Relaxed crystal structures

Ca4GdO(BO3)3 (Cm), relaxed in r2SCAN:
{"group": "Cm", "cell": {"a": 8.076, "b": 15.999, "c": 3.553, "beta": 101.31}, "sites": [["Ca", "4b", 0, 0.1127, 0], ["Ca", "4b", 0.1228, 0.3174, 0.3295], ["Gd", "2a", 0.3592, 0, 0.6727], ["B", "2a", 0.7341, 0, 0.3733], ["B", "4b", 0.3095, 0.1944, 0.7552], ["O", "2a", 0.1855, 0, 0.0923], ["O", "2a", 0.5599, 0, 0.2767], ["O", "4b", 0.1522, 0.1718, 0.5575], ["O", "4b", 0.3201, 0.4253, 0.4213], ["O", "4b", 0.328, 0.2689, 0.9504], ["O", "4b", 0.4474, 0.1429, 0.7528]]}

CaB6O10 (P1), relaxed in r2SCAN:
{"group": "P1", "cell": {"a": 4.405, "b": 4.406, "c": 6.843, "alpha": 95.77, "beta": 91.54, "gamma": 98.96}, "sites": [["Ca", "1a", 0, 0, 0], ["B", "1a", 0.6859, 0.4559, 0.2365], ["B", "1a", 0.1992, 0.7258, 0.3438], ["B", "1a", 0.7703, -0.0102, 0.4253], ["B", "1a", 0.8629, 0.5292, 0.6074], ["B", "1a", 0.4123, 0.8174, 0.7072], ["B", "1a", 0.5268, 0.3683, 0.8689], ["O", "1a", 0.5339, 0.2683, 0.0745], ["O", "1a", 0.0062, 0.5276, 0.196], ["O", "1a", 0.5375, 0.7567, 0.2895], ["O", "1a", 0.0716, 0.0079, 0.3565], ["O", "1a", 0.6859, 0.3049, 0.4376], ["O", "1a", 0.1828, 0.619, 0.5484], ["O", "1a", 0.7257, 0.833, 0.6121], ["O", "1a", 0.3325, 0.114, 0.7509], ["O", "1a", 0.8361, 0.4181, 0.7906], ["O", "1a", 0.4199, 0.6627, 0.8771]]}

Ca2GdO2(BO3) (C2/m), relaxed in r2SCAN:
{"group": "C2/m", "cell": {"a": 22.99, "b": 3.596, "c": 5.817, "beta": 84.65}, "sites": [["Gd", "4i", 0.569, 0, 0.1579], ["Ca", "4i", 0.0593, 0, 0.6492], ["Ca", "4i", 0.2086, 0, 0.2677], ["B", "4i", 0.6689, 0, 0.775], ["O", "2a", 0, 0, 0], ["O", "2d", 0, 0.5, 0.5], ["O", "4i", 0.1058, 0, 0.2954], ["O", "4i", 0.6073, 0, 0.7835], ["O", "4i", 0.7006, 0, 0.5652], ["O", "4i", 0.6935, 0, -0.0169]]}

CaGd4O4(BO3)2 (P-1), relaxed in r2SCAN:
{"group": "P-1", "cell": {"a": 3.765, "b": 6.956, "c": 9.464, "alpha": 89.53, "beta": 92.78, "gamma": 69.23}, "sites": [["Ca", "1a", 0, 0, 0], ["Gd", "2i", 0.7448, 0.572, 0.1525], ["Gd", "2i", 0.9168, 0.273, 0.4883], ["B", "2i", 0.4894, 0.0795, 0.2643], ["O", "2i", 0.2015, 0.2718, 0.2678], ["O", "2i", 0.5277, 0.9512, 0.1536], ["O", "2i", 0.7467, 0.0222, 0.3802], ["O", "2i", 0.8225, 0.3519, 0.9599], ["O", "2i", 0.6451, 0.6075, 0.3985]]}

CaB6O10 (Pm), relaxed in r2SCAN:
{"group": "Pm", "cell": {"a": 4.8, "b": 7.586, "c": 4.328, "beta": 89.05}, "sites": [["Ca", "1a", 0.287, 0, 0.859], ["B", "2c", 0.9732, 0.1768, 0.3524], ["B", "2c", 0.4892, 0.2798, 0.3655], ["B", "2c", 0.7785, 0.3306, 0.8098], ["O", "1a", 0.9245, 0, 0.2435], ["O", "2c", 0.251, 0.2289, 0.2266], ["O", "2c", 0.955, 0.1953, 0.6789], ["O", "2c", 0.7399, 0.2848, 0.1867], ["O", "2c", 0.5032, 0.2993, 0.6755], ["O", "1b", 0.8836, 0.5, 0.7909]]}

CaB4O7 (C2), relaxed in r2SCAN:
{"group": "C2", "cell": {"a": 11.413, "b": 4.206, "c": 4.367, "beta": 111.67}, "sites": [["Ca", "2a", 0, 0.87, 0], ["B", "4c", 0.1203, 0.369, 0.7013], ["B", "4c", 0.2474, 0.8458, 0.6725], ["O", "2b", 0, 0.2431, 0.5], ["O", "4c", 0.1407, 0.2935, 0.0424], ["O", "4c", 0.1317, 0.7064, 0.6576], ["O", "4c", 0.2251, 0.2046, 0.6133]]}

GdB5O9 (P1), relaxed in r2SCAN:
{"group": "P1", "cell": {"a": 6.789, "b": 4.511, "c": 4.176, "alpha": 89.69, "beta": 91.91, "gamma": 74.04}, "sites": [["Gd", "1a", 0, 0.28, 0.9], ["B", "1a", 0.2378, 0.6558, 0.379], ["B", "1a", 0.4413, 0.4193, 0.8715], ["B", "1a", 0.4507, 0.0633, 0.3656], ["B", "1a", 0.6448, 0.8261, 0.8808], ["B", "1a", 0.8594, 0.9013, 0.4094], ["O", "1a", 0.0306, 0.6647, 0.2743], ["O", "1a", 0.2888, -0.0674, 0.2809], ["O", "1a", 0.2548, 0.5896, 0.7187], ["O", "1a", 0.3909, 0.3796, 0.2178], ["O", "1a", 0.4814, 0.0884, 0.7239], ["O", "1a", 0.6512, 0.8963, 0.2316], ["O", "1a", 0.6157, 0.5267, 0.8369], ["O", "1a", 0.8382, 0.824, 0.7487], ["O", "1a", 0.889, 0.1931, 0.3848]]}

Ca7Gd2O10 (R-3m), relaxed in r2SCAN:
{"group": "R-3m", "cell": {"a": 3.495, "c": 76.144}, "sites": [["Ca", "3a", 0, 0, 0], ["Ca", "6c", 0, 0, 0.7024], ["Ca", "6c", 0, 0, 0.4048], ["Ca", "6c", 0, 0, 0.1071], ["Gd", "6c", 0, 0, 0.8119], ["O", "6c", 0, 0, 0.3512], ["O", "6c", 0, 0, 0.0536], ["O", "6c", 0, 0, 0.7559], ["O", "6c", 0, 0, 0.4581], ["O", "6c", 0, 0, 0.1551]]}

Ca7Gd2O10 (R-3m), relaxed in r2SCAN:
{"group": "R-3m", "cell": {"a": 3.455, "c": 80.746}, "sites": [["Ca", "3a", 0, 0, 0], ["Ca", "6c", 0, 0, 0.3672], ["Ca", "6c", 0, 0, 0.7345], ["Ca", "6c", 0, 0, 0.1017], ["Gd", "6c", 0, 0, 0.4713], ["O", "6c", 0, 0, 0.6836], ["O", "6c", 0, 0, 0.0509], ["O", "6c", 0, 0, 0.4181], ["O", "6c", 0, 0, 0.7852], ["O", "6c", 0, 0, 0.1481]]}

GdB3O6 (P21), relaxed in r2SCAN:
{"group": "P2_1", "cell": {"a": 9.299, "b": 4.203, "c": 4.434, "beta": 101.23}, "sites": [["Gd", "2a", 0.3216, 0.899, 0.9643], ["B", "2a", 0.1494, 0.3941, 0.3896], ["B", "2a", 0.0016, 0.8707, 0.1775], ["B", "2a", 0.4257, 0.4191, 0.5509], ["O", "2a", 0.2929, 0.2925, 0.3502], ["O", "2a", 0.126, 0.3138, 0.6951], ["O", "2a", 0.137, 0.7333, 0.325], ["O", "2a", 0.0316, 0.228, 0.1462], ["O", "2a", 0.4383, 0.7652, 0.4994], ["O", "2a", 0.4194, 0.3845, 0.8709]]}
